Relaxed crystal structures

CsK2Au3As2 (R-3m), relaxed in r2SCAN+rVV10:
{"group": "R-3m", "cell": {"a": 6.145, "c": 20.595}, "sites": [["K", "6c", 0, 0, 0.0846], ["Cs", "3b", 0, 0, 0.5], ["Au", "9e", 0.5, 0, 0], ["As", "6c", 0, 0, 0.2472]]}

Rb2Au3TlAs2 (R-3m), relaxed in r2SCAN+rVV10:
{"group": "R-3m", "cell": {"a": 6.148, "c": 20.571}, "sites": [["Rb", "6c", 0, 0, 0.087], ["Tl", "3b", 0, 0, 0.5], ["Au", "9e", 0.5, 0, 0], ["As", "6c", 0, 0, 0.2474]]}

CsNa2Au3As2 (R-3m), relaxed in r2SCAN+rVV10:
{"group": "R-3m", "cell": {"a": 5.88, "c": 20.076}, "sites": [["Na", "6c", 0, 0, 0.0823], ["Cs", "3b", 0, 0, 0.5], ["Au", "9e", 0.5, 0, 0], ["As", "6c", 0, 0, 0.2405]]}

Rb2NaAu3As2 (R-3m), relaxed in r2SCAN+rVV10:
{"group": "R-3m", "cell": {"a": 6.032, "c": 40.4}, "sites": [["Rb", "3a", 0, 0, 0], ["Rb", "3b", 0, 0, 0.5], ["Rb", "6c", 0, 0, 0.292], ["Na", "6c", 0, 0, 0.2068], ["Au", "18h", 0.5002, 0.4998, 0.2451], ["As", "6c", 0, 0, 0.1328], ["As", "6c", 0, 0, 0.3764]]}

Cs2NaAu3As2 (R-3m), relaxed in r2SCAN+rVV10:
{"group": "R-3m", "cell": {"a": 6.218, "c": 41.023}, "sites": [["Cs", "3a", 0, 0, 0], ["Cs", "3b", 0, 0, 0.5], ["Cs", "6c", 0, 0, 0.2923], ["Na", "6c", 0, 0, 0.2059], ["Au", "18h", 0.5025, 0.4975, 0.2443], ["As", "6c", 0, 0, 0.1321], ["As", "6c", 0, 0, 0.3804]]}

Rb2NaAu3As2 (R3m), relaxed in r2SCAN+rVV10:
{"group": "R3m", "cell": {"a": 6.042, "c": 20.281}, "sites": [["Rb", "3a", 0, 0, 0.087], ["Rb", "3a", 0, 0, 0.5034], ["Na", "3a", 0, 0, 0.9164], ["Au", "9b", 0.5001, 0.4999, 0.0022], ["As", "3a", 0, 0, 0.2475], ["As", "3a", 0, 0, 0.7593]]}

Rb2NaAu3As2 (P21/m), relaxed in r2SCAN+rVV10:
{"group": "P2_1/m", "cell": {"a": 10.482, "b": 6.026, "c": 7.637, "beta": 117.71}, "sites": [["Na", "2e", 0.8267, 0.25, 0.2599], ["Rb", "2e", 0.6655, 0.25, 0.7485], ["Rb", "2e", 0.2457, 0.25, 0.4947], ["Au", "2a", 0, 0, 0], ["Au", "2b", 0.5, 0, 0], ["Au", "2e", 0.2519, 0.25, 0.9804], ["As", "2e", 0.5097, 0.25, 0.2656], ["As", "2e", 0.9954, 0.25, 0.7294]]}
